Relaxed structures from a DFT study of these cases, among others:
- a bilayer of WSSe (Se-W-S from the bottom) on MoSSe (S-Mo-Se from the bottom) in AbA BcB stacking; sites lettered from the bottom, anions in capitals, strained to a common lattice
- a bilayer of WSSe (Se-W-S from the bottom) on MoSSe (S-Mo-Se from the bottom) in AbA CaC stacking; sites lettered from the bottom, anions in capitals, strained to a common lattice
- a bilayer of WSSe (Se-W-S from the bottom) on MoSSe (S-Mo-Se from the bottom) midway between AbA BcB and AbA CaC stacking; sites lettered from the bottom, anions in capitals, strained to a common lattice
- a bilayer of WSSe (Se-W-S from the bottom) on MoSSe (S-Mo-Se from the bottom) in AbA AbA stacking; sites lettered from the bottom, anions in capitals, strained to a common lattice
- a bilayer of WSSe (Se-W-S from the bottom) on MoSSe (S-Mo-Se from the bottom) sliding from AbA BcB to AbA CaC stacking; sites lettered from the bottom, anions in capitals, strained to a common lattice
- a bilayer of WSSe (Se-W-S from the bottom) on MoSSe (S-Mo-Se from the bottom) with its upper layer shifted 1/6 of the cell's long diagonal from AbA AbA stacking; sites lettered from the bottom, anions in capitals, strained to a common lattice
- a bilayer of WSSe (Se-W-S from the bottom) on MoSSe (S-Mo-Se from the bottom) with its upper layer shifted 5/12 of the cell's long diagonal from AbA AbA stacking; sites lettered from the bottom, anions in capitals, strained to a common lattice
- a bilayer of WSSe (Se-W-S from the bottom) on MoSSe (S-Mo-Se from the bottom) with its upper layer shifted 7/12 of the cell's long diagonal from AbA AbA stacking; sites lettered from the bottom, anions in capitals, strained to a common lattice

They can include metastable forms, forms that only their symmetry keeps from distorting, and reference structures, such as a clean host or a free molecule. Many lattices were held, and may come from another functional.

A free-standing sheet (1 Mo, 2 S, 2 Se and 1 W atoms), relaxed in r2SCAN+rVV10:
6
Lattice="2.8026 -1.6181 0 2.8026 1.6181 0 0 0 24" pbc="T T F"
S 0 0 6.833
Mo 1.868 0 8.358
Se 0 0 10.053
Se 0 0 13.933
W 1.868 0 15.635
S 0 0 17.167

A free-standing sheet (1 Mo, 2 S, 2 Se and 1 W atoms), relaxed in r2SCAN+rVV10 with the layers' lateral shift held:
6
Lattice="2.8026 -1.6181 0 2.8026 1.6181 0 0 0 24" pbc="T T F"
S 0.003 0 6.952
Mo 1.869 0 8.477
Se 5.602 0 10.172
Se 0.937 0 13.814
W 2.802 0 15.516
S 0.932 0 17.048

A free-standing sheet (1 Mo, 2 S, 2 Se and 1 W atoms), relaxed in r2SCAN+rVV10:
6
Lattice="2.8026 -1.6181 0 2.8026 1.6181 0 0 0 24" pbc="T T F"
S 0 0 7.11
Mo 1.868 0 8.635
Se 0 0 10.33
Se 1.868 0 13.657
W 3.737 0 15.358
S 1.868 0 16.89

A free-standing sheet (1 Mo, 2 S, 2 Se and 1 W atoms), relaxed in r2SCAN+rVV10 with the layers' lateral shift held:
6
Lattice="2.8026 -1.6181 0 2.8026 1.6181 0 0 0 24" pbc="T T F"
S 5.604 0 7.084
Mo 1.868 0 8.609
Se 0.001 0 10.304
Se 2.334 0 13.683
W 4.204 0 15.384
S 2.336 0 16.916

A free-standing sheet (1 Mo, 2 S, 2 Se and 1 W atoms), relaxed in r2SCAN+rVV10 with the layers' lateral shift held:
6
Lattice="2.8026 -1.6181 0 2.8026 1.6181 0 0 0 24" pbc="T T F"
S 0 0 7.062
Mo 1.868 0 8.587
Se 0 0 10.282
Se 2.803 0 13.704
W 4.671 0 15.406
S 2.802 0 16.938

A free-standing sheet (1 Mo, 2 S, 2 Se and 1 W atoms), relaxed in r2SCAN+rVV10 with the layers' lateral shift held:
6
Lattice="2.8026 -1.6181 0 2.8026 1.6181 0 0 0 24" pbc="T T F"
S 0.001 0 7.085
Mo 1.869 0 8.61
Se 5.604 0 10.305
Se 3.271 0 13.681
W 5.138 0 15.383
S 3.269 0 16.915

A free-standing sheet (1 Mo, 2 S, 2 Se and 1 W atoms), relaxed in r2SCAN+rVV10:
6
Lattice="2.8026 -1.6181 0 2.8026 1.6181 0 0 0 24" pbc="T T F"
S 0 0 7.113
Mo 1.868 0 8.638
Se 0 0 10.333
Se 3.737 0 13.653
W 0 0 15.355
S 3.737 0 16.887

A free-standing sheet (1 Mo, 2 S, 2 Se and 1 W atoms), relaxed in r2SCAN+rVV10 with the layers' lateral shift held:
6
Lattice="2.8026 -1.6181 0 2.8026 1.6181 0 0 0 24" pbc="T T F"
S 5.603 0 6.952
Mo 1.868 0 8.478
Se 0.003 0 10.173
Se 4.668 0 13.814
W 0.935 0 15.516
S 4.673 0 17.048

A free-standing sheet (1 Mo, 2 S, 2 Se and 1 W atoms), relaxed in rev-vdW-DF2:
6
Lattice="2.7979 -1.6154 0 2.7979 1.6154 0 0 0 24" pbc="T T F"
S 0 0 6.841
Mo 1.865 0 8.377
Se 0 0 10.09
Se 0 0 13.891
W 1.865 0 15.614
S 0 0 17.16

A free-standing sheet (1 Mo, 2 S, 2 Se and 1 W atoms), relaxed in rev-vdW-DF2 with the layers' lateral shift held:
6
Lattice="2.7979 -1.6154 0 2.7979 1.6154 0 0 0 24" pbc="T T F"
S 0.003 0 6.956
Mo 1.866 0 8.492
Se 5.593 0 10.205
Se 0.935 0 13.776
W 2.798 0 15.499
S 0.93 0 17.045

A free-standing sheet (1 Mo, 2 S, 2 Se and 1 W atoms), relaxed in rev-vdW-DF2:
6
Lattice="2.7979 -1.6154 0 2.7979 1.6154 0 0 0 24" pbc="T T F"
S 0 0 7.127
Mo 1.865 0 8.663
Se 0 0 10.377
Se 1.865 0 13.604
W 3.731 0 15.327
S 1.865 0 16.873

A free-standing sheet (1 Mo, 2 S, 2 Se and 1 W atoms), relaxed in rev-vdW-DF2 with the layers' lateral shift held:
6
Lattice="2.7979 -1.6154 0 2.7979 1.6154 0 0 0 24" pbc="T T F"
S 5.594 0 7.097
Mo 1.865 0 8.633
Se 0.002 0 10.347
Se 2.331 0 13.634
W 4.197 0 15.357
S 2.332 0 16.903

A free-standing sheet (1 Mo, 2 S, 2 Se and 1 W atoms), relaxed in rev-vdW-DF2 with the layers' lateral shift held:
6
Lattice="2.7979 -1.6154 0 2.7979 1.6154 0 0 0 24" pbc="T T F"
S 0 0 7.073
Mo 1.865 0 8.609
Se 0 0 10.323
Se 2.798 0 13.658
W 4.663 0 15.381
S 2.798 0 16.927

A free-standing sheet (1 Mo, 2 S, 2 Se and 1 W atoms), relaxed in rev-vdW-DF2 with the layers' lateral shift held:
6
Lattice="2.7979 -1.6154 0 2.7979 1.6154 0 0 0 24" pbc="T T F"
S 0.001 0 7.099
Mo 1.865 0 8.635
Se 5.595 0 10.348
Se 3.266 0 13.632
W 5.129 0 15.355
S 3.263 0 16.901

A free-standing sheet (1 Mo, 2 S, 2 Se and 1 W atoms), relaxed in rev-vdW-DF2:
6
Lattice="2.7979 -1.6154 0 2.7979 1.6154 0 0 0 24" pbc="T T F"
S 0 0 7.13
Mo 1.865 0 8.666
Se 0 0 10.379
Se 3.731 0 13.601
W 0 0 15.325
S 3.731 0 16.871

A free-standing sheet (1 Mo, 2 S, 2 Se and 1 W atoms), relaxed in rev-vdW-DF2 with the layers' lateral shift held:
6
Lattice="2.7979 -1.6154 0 2.7979 1.6154 0 0 0 24" pbc="T T F"
S 5.593 0 6.956
Mo 1.865 0 8.492
Se 0.003 0 10.206
Se 4.66 0 13.775
W 0.933 0 15.498
S 4.666 0 17.044

A free-standing sheet (1 Mo, 2 S, 2 Se and 1 W atoms), relaxed in optB86b-vdW:
6
Lattice="2.796 -1.6143 0 2.796 1.6143 0 0 0 24" pbc="T T F"
S 0 0 6.837
Mo 1.864 0 8.373
Se 0 0 10.087
Se 0 0 13.893
W 1.864 0 15.617
S 0 0 17.164

A free-standing sheet (1 Mo, 2 S, 2 Se and 1 W atoms), relaxed in optB86b-vdW with the layers' lateral shift held:
6
Lattice="2.796 -1.6143 0 2.796 1.6143 0 0 0 24" pbc="T T F"
S 0.003 0 6.95
Mo 1.864 0 8.487
Se 5.589 0 10.201
Se 0.935 0 13.78
W 2.796 0 15.503
S 0.93 0 17.05

A free-standing sheet (1 Mo, 2 S, 2 Se and 1 W atoms), relaxed in optB86b-vdW:
6
Lattice="2.796 -1.6143 0 2.796 1.6143 0 0 0 24" pbc="T T F"
S 0 0 7.12
Mo 1.864 0 8.656
Se 0 0 10.37
Se 1.864 0 13.611
W 3.728 0 15.334
S 1.864 0 16.881

A free-standing sheet (1 Mo, 2 S, 2 Se and 1 W atoms), relaxed in optB86b-vdW with the layers' lateral shift held:
6
Lattice="2.796 -1.6143 0 2.796 1.6143 0 0 0 24" pbc="T T F"
S 5.591 0 7.09
Mo 1.864 0 8.626
Se 0.002 0 10.34
Se 2.329 0 13.641
W 4.194 0 15.364
S 2.331 0 16.911

A free-standing sheet (1 Mo, 2 S, 2 Se and 1 W atoms), relaxed in optB86b-vdW with the layers' lateral shift held:
6
Lattice="2.796 -1.6143 0 2.796 1.6143 0 0 0 24" pbc="T T F"
S 0 0 7.066
Mo 1.864 0 8.603
Se 0 0 10.316
Se 2.796 0 13.664
W 4.66 0 15.387
S 2.796 0 16.934

A free-standing sheet (1 Mo, 2 S, 2 Se and 1 W atoms), relaxed in optB86b-vdW with the layers' lateral shift held:
6
Lattice="2.796 -1.6143 0 2.796 1.6143 0 0 0 24" pbc="T T F"
S 0.001 0 7.091
Mo 1.864 0 8.628
Se 5.591 0 10.342
Se 3.263 0 13.638
W 5.126 0 15.362
S 3.261 0 16.909

A free-standing sheet (1 Mo, 2 S, 2 Se and 1 W atoms), relaxed in optB86b-vdW:
6
Lattice="2.796 -1.6143 0 2.796 1.6143 0 0 0 24" pbc="T T F"
S 0 0 7.121
Mo 1.864 0 8.658
Se 0 0 10.371
Se 3.728 0 13.609
W 0 0 15.333
S 3.728 0 16.88

A free-standing sheet (1 Mo, 2 S, 2 Se and 1 W atoms), relaxed in optB86b-vdW with the layers' lateral shift held:
6
Lattice="2.796 -1.6143 0 2.796 1.6143 0 0 0 24" pbc="T T F"
S 5.589 0 6.951
Mo 1.864 0 8.487
Se 0.003 0 10.201
Se 4.657 0 13.779
W 0.932 0 15.503
S 4.662 0 17.05

A free-standing sheet (1 Mo, 2 S, 2 Se and 1 W atoms), relaxed in LDA:
6
Lattice="2.7595 -1.5932 0 2.7595 1.5932 0 0 0 24" pbc="T T F"
S 0 0 6.86
Mo 1.84 0 8.381
Se 0 0 10.077
Se 0 0 13.9
W 1.84 0 15.607
S 0 0 17.14

A free-standing sheet (1 Mo, 2 S, 2 Se and 1 W atoms), relaxed in LDA with the layers' lateral shift held:
6
Lattice="2.7595 -1.5932 0 2.7595 1.5932 0 0 0 24" pbc="T T F"
S 0.002 0 6.996
Mo 1.84 0 8.517
Se 5.517 0 10.213
Se 0.922 0 13.764
W 2.759 0 15.471
S 0.918 0 17.004

A free-standing sheet (1 Mo, 2 S, 2 Se and 1 W atoms), relaxed in LDA:
6
Lattice="2.7595 -1.5932 0 2.7595 1.5932 0 0 0 24" pbc="T T F"
S 0 0 7.208
Mo 1.84 0 8.728
Se 0 0 10.426
Se 1.84 0 13.551
W 3.679 0 15.259
S 1.84 0 16.792

A free-standing sheet (1 Mo, 2 S, 2 Se and 1 W atoms), relaxed in LDA with the layers' lateral shift held:
6
Lattice="2.7595 -1.5932 0 2.7595 1.5932 0 0 0 24" pbc="T T F"
S 5.517 0 7.17
Mo 1.839 0 8.69
Se 0.002 0 10.388
Se 2.299 0 13.59
W 4.139 0 15.298
S 2.3 0 16.83

A free-standing sheet (1 Mo, 2 S, 2 Se and 1 W atoms), relaxed in LDA with the layers' lateral shift held:
6
Lattice="2.7595 -1.5932 0 2.7595 1.5932 0 0 0 24" pbc="T T F"
S 0 0 7.14
Mo 1.84 0 8.661
Se 0 0 10.358
Se 2.76 0 13.619
W 4.599 0 15.327
S 2.759 0 16.86

A free-standing sheet (1 Mo, 2 S, 2 Se and 1 W atoms), relaxed in LDA with the layers' lateral shift held:
6
Lattice="2.7595 -1.5932 0 2.7595 1.5932 0 0 0 24" pbc="T T F"
S 0.001 0 7.172
Mo 1.84 0 8.694
Se 5.518 0 10.39
Se 3.221 0 13.586
W 5.059 0 15.295
S 3.218 0 16.828

A free-standing sheet (1 Mo, 2 S, 2 Se and 1 W atoms), relaxed in LDA:
6
Lattice="2.7595 -1.5932 0 2.7595 1.5932 0 0 0 24" pbc="T T F"
S 0 0 7.212
Mo 1.84 0 8.733
Se 0 0 10.429
Se 3.679 0 13.547
W 0 0 15.256
S 3.679 0 16.788

A free-standing sheet (1 Mo, 2 S, 2 Se and 1 W atoms), relaxed in LDA with the layers' lateral shift held:
6
Lattice="2.7595 -1.5932 0 2.7595 1.5932 0 0 0 24" pbc="T T F"
S 5.517 0 6.997
Mo 1.839 0 8.518
Se 0.002 0 10.214
Se 4.597 0 13.763
W 0.92 0 15.471
S 4.601 0 17.003

A free-standing sheet (1 Mo, 2 S, 2 Se and 1 W atoms), relaxed in r2SCAN+rVV10 with the layers' lateral shift held:
6
Lattice="2.8026 -1.6181 0 2.8026 1.6181 0 0 0 24" pbc="T T F"
S 2.802 1.615 7.014
Mo 1.868 0 8.539
Se 2.803 -1.615 10.234
Se 2.803 0.402 13.753
W 4.671 0.405 15.454
S 2.802 0.407 16.986
